Relaxed surfaces of Sc3AsTe2 (C2/m)

Miller indices refer to the conventional cell with roughly a = 7.0 Å, b = 12.2 Å, c = 7.1 Å, beta = 109.3°. A slab's termination, or an adsorbate's site, needn't be the most stable one. Unless it was free, the lattice is the bulk crystal's, which may come from another functional.

A (131) slab (8 As, 24 Sc and 16 Te atoms), relaxed in r2SCAN+rVV10:
48
Lattice="9.0829 0 0 3.707 10.8586 0 0 0 23.8891" pbc="T T F"
Te 8.193 6.321 7.236
Te 4.562 4.49 7.336
Te 6.327 0.888 7.482
Te 11.798 8.133 7.494
As 9.978 2.656 7.554
As 6.372 9.963 7.562
Sc 3.392 1.687 7.828
Sc 10.83 5.183 7.833
Sc 0.175 0.07 7.867
Sc 8.879 9.089 7.881
Sc 7.434 3.569 7.972
Sc 5.533 7.394 7.97
Sc 8.01 6.226 10.246
Sc 9.8 2.807 10.284
Sc 4.799 4.636 10.291
Sc 6.397 9.738 10.29
Sc 6.417 1.093 10.571
Te 3.593 1.828 10.62
As 7.27 3.633 10.596
Te 1.858 5.441 10.622
As 5.509 7.213 10.593
Sc 2.992 8.092 10.559
Te 0.029 0.017 10.675
Te 9.217 9.031 10.657
Te 4.576 4.52 13.215
Te 8.178 6.364 13.232
As 6.418 0.904 13.293
Te 1.012 2.709 13.269
Sc 7.271 3.444 13.318
Sc 5.32 7.303 13.33
As 2.803 8.182 13.296
Te 6.454 9.954 13.267
Sc 3.887 1.73 13.605
Sc 10.998 5.657 13.599
Sc 9.384 9.17 13.643
Sc 12.596 10.76 13.598
Sc 6.253 0.967 15.917
Sc 2.778 8.001 15.919
Sc 4.43 4.466 16.022
Sc 8.515 6.307 16.008
Sc 1.213 2.849 16.061
Sc 6.565 10.213 16.056
As 3.709 1.88 16.335
As 1.939 5.432 16.327
Te 7.361 3.649 16.407
Te 5.596 7.262 16.395
Te 0.043 0.046 16.554
Te 9.202 9.074 16.654

A (10-1) slab (8 As, 24 Sc and 16 Te atoms), relaxed in r2SCAN+rVV10:
48
Lattice="8.1427 0 0 0 12.0991 0 0 0 23.8633" pbc="T T F"
Te 6.137 6.05 7.224
Te 2.082 6.05 7.337
Te 2.069 1.968 7.47
As 6.148 1.997 7.549
Te 2.069 10.131 7.47
As 6.148 10.102 7.549
Sc 4.265 3.88 7.828
Sc 4.265 8.219 7.828
Sc 4.368 0 7.854
Sc 7.924 0 7.856
Sc 8.052 3.934 7.959
Sc 8.052 8.165 7.959
Sc 6.37 6.05 10.241
Sc 6.22 2.179 10.279
Sc 1.744 6.05 10.276
Sc 6.22 9.92 10.279
Te 4.064 0 10.637
Sc 1.914 2.149 10.558
As 0.003 4.031 10.584
Te 4.062 4.128 10.612
Te 4.062 7.971 10.612
As 0.003 8.068 10.584
Sc 1.914 9.95 10.558
Te 8.124 0 10.656
Te 2.024 6.05 13.207
Te 6.083 6.05 13.227
Te 6.085 1.921 13.251
As 2.001 2.019 13.28
Sc 0.091 3.901 13.305
Sc 0.091 8.198 13.305
As 2.001 10.08 13.28
Te 6.085 10.178 13.251
Sc 0.261 0 13.587
Sc 3.777 0 13.622
Sc 3.927 3.87 13.584
Sc 3.927 8.229 13.584
Sc 2.095 2.115 15.904
Sc 2.095 9.984 15.904
Sc 5.883 2.169 16.035
Sc 2.224 6.05 16.007
Sc 5.78 6.05 16.009
Sc 5.883 9.93 16.035
As 3.999 4.052 16.314
As 3.999 8.047 16.314
Te 8.078 4.082 16.393
Te 8.078 8.017 16.393
Te 8.065 0 16.526
Te 4.01 0 16.639
